Relaxed structures from a DFT study of interstitial vanadium (V, which isn't a vacancy) in Si (Fd-3m)

They can include metastable forms, forms that only their symmetry keeps from distorting, and reference structures, such as a clean host or a free molecule. Many lattices were held, and may come from another functional. Learned potentials proposed many of the starting structures, and made any amorphous part.

A supercell with the defect (216 Si and 1 V atoms, net moment 1 μB), relaxed in HSE06:
217
Lattice="16.3327 0 0 0 0 16.3327 0 -16.3327 0" pbc="T T T"
Si 6.127 -15.654 0.679
Si 0.685 -15.642 0.692
Si 11.564 -15.601 0.73
Si 3.407 -12.928 0.681
Si 8.839 -12.923 0.669
Si 14.303 -12.926 0.693
Si 0.683 -10.203 0.681
Si 6.126 -10.206 0.68
Si 11.571 -10.208 0.68
Si 3.406 -7.486 0.679
Si 8.85 -7.482 0.68
Si 14.29 -7.483 0.679
Si 0.687 -4.772 0.666
Si 6.127 -4.762 0.68
Si 11.575 -4.742 0.677
Si 3.403 -2.041 0.68
Si 8.864 -2.04 0.681
Si 14.34 -2.041 0.734
Si 4.767 -14.292 2.042
Si 15.661 -14.284 2.05
Si 2.044 -11.566 2.041
Si 7.484 -11.567 2.042
Si 12.933 -11.567 2.042
Si 4.764 -8.846 2.041
Si 10.208 -8.848 2.04
Si 15.651 -8.844 2.041
Si 2.043 -6.127 2.041
Si 7.486 -6.124 2.041
Si 12.927 -6.121 2.036
Si 4.763 -3.404 2.04
Si 10.209 -3.403 2.044
Si 2.044 -0.678 2.043
Si 7.487 -0.685 2.037
Si 10.179 -14.273 2.062
Si 15.669 -3.431 2.06
Si 12.929 -0.677 2.101
Si 3.407 -15.653 3.406
Si 8.838 -15.665 3.411
Si 14.304 -15.638 3.41
Si 0.686 -12.925 3.408
Si 6.125 -12.931 3.402
Si 11.579 -12.929 3.404
Si 3.404 -10.207 3.403
Si 8.848 -10.208 3.401
Si 14.291 -10.204 3.404
Si 0.68 -7.486 3.401
Si 6.126 -7.486 3.401
Si 11.568 -7.483 3.399
Si 3.401 -4.764 3.4
Si 8.847 -4.763 3.403
Si 14.279 -4.771 3.411
Si 0.679 -2.033 3.403
Si 6.126 -2.044 3.4
Si 11.558 -2.049 3.41
Si 2.044 -14.292 4.767
Si 7.483 -14.291 4.766
Si 12.934 -14.29 4.767
Si 4.765 -11.569 4.764
Si 10.207 -11.572 4.761
Si 15.651 -11.566 4.766
Si 2.042 -8.846 4.763
Si 7.486 -8.848 4.762
Si 12.929 -8.844 4.764
Si 4.763 -6.126 4.762
Si 10.208 -6.124 4.764
Si 15.652 -6.128 4.765
Si 2.038 -3.403 4.76
Si 7.485 -3.403 4.764
Si 12.926 -3.402 4.768
Si 4.767 -0.682 4.765
Si 10.207 -0.682 4.77
Si 15.654 -0.676 4.768
Si 0.684 -15.652 6.13
Si 6.125 -15.653 6.127
Si 11.571 -15.653 6.125
Si 3.404 -12.93 6.126
Si 8.847 -12.931 6.124
Si 14.292 -12.928 6.129
Si 0.682 -10.207 6.125
Si 6.125 -10.208 6.124
Si 11.569 -10.211 6.122
Si 3.403 -7.486 6.124
Si 8.847 -7.487 6.122
Si 14.289 -7.486 6.127
Si 0.679 -4.763 6.123
Si 6.124 -4.765 6.123
Si 11.568 -4.765 6.128
Si 3.399 -2.041 6.121
Si 8.845 -2.043 6.128
Si 14.291 -2.04 6.124
Si 4.764 -14.291 7.487
Si 10.208 -14.292 7.485
Si 15.652 -14.292 7.488
Si 2.042 -11.569 7.486
Si 7.485 -11.569 7.485
Si 12.929 -11.568 7.489
Si 10.206 -8.851 7.48
Si 4.764 -8.848 7.484
Si 15.652 -8.847 7.486
Si 2.041 -6.125 7.484
Si 7.485 -6.127 7.483
Si 12.929 -6.125 7.487
Si 4.759 -3.405 7.48
Si 10.207 -3.404 7.488
Si 15.651 -3.403 7.484
Si 2.043 -0.681 7.488
Si 7.486 -0.681 7.488
Si 12.93 -0.682 7.487
Si 3.405 -15.654 8.848
Si 8.849 -15.653 8.849
Si 14.29 -15.654 8.848
Si 0.68 -12.931 8.847
Si 6.125 -12.931 8.846
Si 11.567 -12.932 8.849
Si 3.403 -10.209 8.847
Si 8.847 -10.209 8.845
Si 14.289 -10.206 8.848
Si 0.679 -7.485 8.847
Si 6.124 -7.487 8.845
Si 11.569 -7.493 8.839
Si 3.402 -4.764 8.845
Si 8.845 -4.766 8.844
Si 14.291 -4.763 8.847
Si 0.679 -2.043 8.847
Si 6.119 -2.042 8.84
Si 11.569 -2.042 8.848
Si 2.042 -14.292 10.206
Si 7.485 -14.291 10.208
Si 12.926 -14.297 10.209
Si 4.763 -11.57 10.208
Si 10.208 -11.567 10.208
Si 15.652 -11.568 10.206
Si 2.041 -8.849 10.208
Si 7.485 -8.848 10.206
Si 12.929 -8.844 10.208
Si 4.763 -6.126 10.207
Si 10.205 -6.136 10.196
Si 15.652 -6.124 10.208
Si 2.042 -3.402 10.207
Si 7.476 -3.407 10.197
Si 12.931 -3.401 10.207
Si 4.767 -0.681 10.207
Si 10.212 -0.68 10.209
Si 15.648 -0.686 10.209
Si 0.686 -15.666 11.564
Si 6.127 -15.653 11.57
Si 11.567 -15.653 11.583
Si 3.402 -12.932 11.569
Si 8.847 -12.93 11.568
Si 14.28 -12.925 11.562
Si 0.679 -10.209 11.57
Si 6.124 -10.21 11.568
Si 11.569 -10.203 11.567
Si 3.401 -7.487 11.569
Si 8.846 -7.488 11.568
Si 14.29 -7.483 11.57
Si 0.681 -4.764 11.569
Si 6.123 -4.765 11.568
Si 11.576 -4.782 11.55
Si 3.408 -2.043 11.566
Si 8.83 -2.036 11.552
Si 14.289 -2.044 11.58
Si 4.763 -14.293 12.93
Si 10.206 -14.289 12.929
Si 15.666 -14.276 12.909
Si 2.039 -11.572 12.93
Si 7.487 -11.569 12.93
Si 12.928 -11.563 12.928
Si 4.76 -8.851 12.929
Si 10.208 -8.843 12.93
Si 15.651 -8.847 12.929
Si 2.042 -6.125 12.931
Si 7.478 -6.133 12.927
Si 12.933 -6.122 12.934
Si 10.16 -3.452 12.88
Si 4.768 -3.404 12.93
Si 15.655 -3.403 12.928
Si 2.048 -0.684 12.928
Si 7.488 -0.68 12.934
Si 12.912 -0.698 12.938
Si 11.499 -2.102 14.221
Si 3.403 -15.654 14.292
Si 8.861 -15.653 14.29
Si 14.333 -15.609 14.289
Si 0.68 -12.93 14.302
Si 6.127 -12.933 14.29
Si 11.558 -12.921 14.279
Si 3.4 -10.21 14.293
Si 8.846 -10.204 14.291
Si 14.291 -10.207 14.292
Si 0.678 -7.485 14.289
Si 6.12 -7.491 14.291
Si 11.57 -7.482 14.291
Si 3.408 -4.767 14.29
Si 8.832 -4.778 14.299
Si 14.29 -4.746 14.29
Si 0.69 -2.054 14.28
Si 6.128 -2.042 14.291
Si 7.488 -14.297 15.648
Si 15.646 -6.122 15.646
Si 12.916 -3.379 15.633
Si 10.221 -0.693 15.637
Si 2.045 -14.292 15.656
Si 12.923 -14.231 15.654
Si 4.768 -11.569 15.651
Si 10.207 -11.564 15.651
Si 15.652 -11.566 15.657
Si 2.042 -8.844 15.652
Si 7.487 -8.844 15.652
Si 12.93 -8.844 15.652
Si 4.768 -6.125 15.653
Si 10.216 -6.119 15.655
Si 2.048 -3.406 15.65
Si 7.49 -3.396 15.656
Si 4.766 -0.682 15.651
V 12.938 -0.671 15.661
Si 15.71 -0.687 15.652
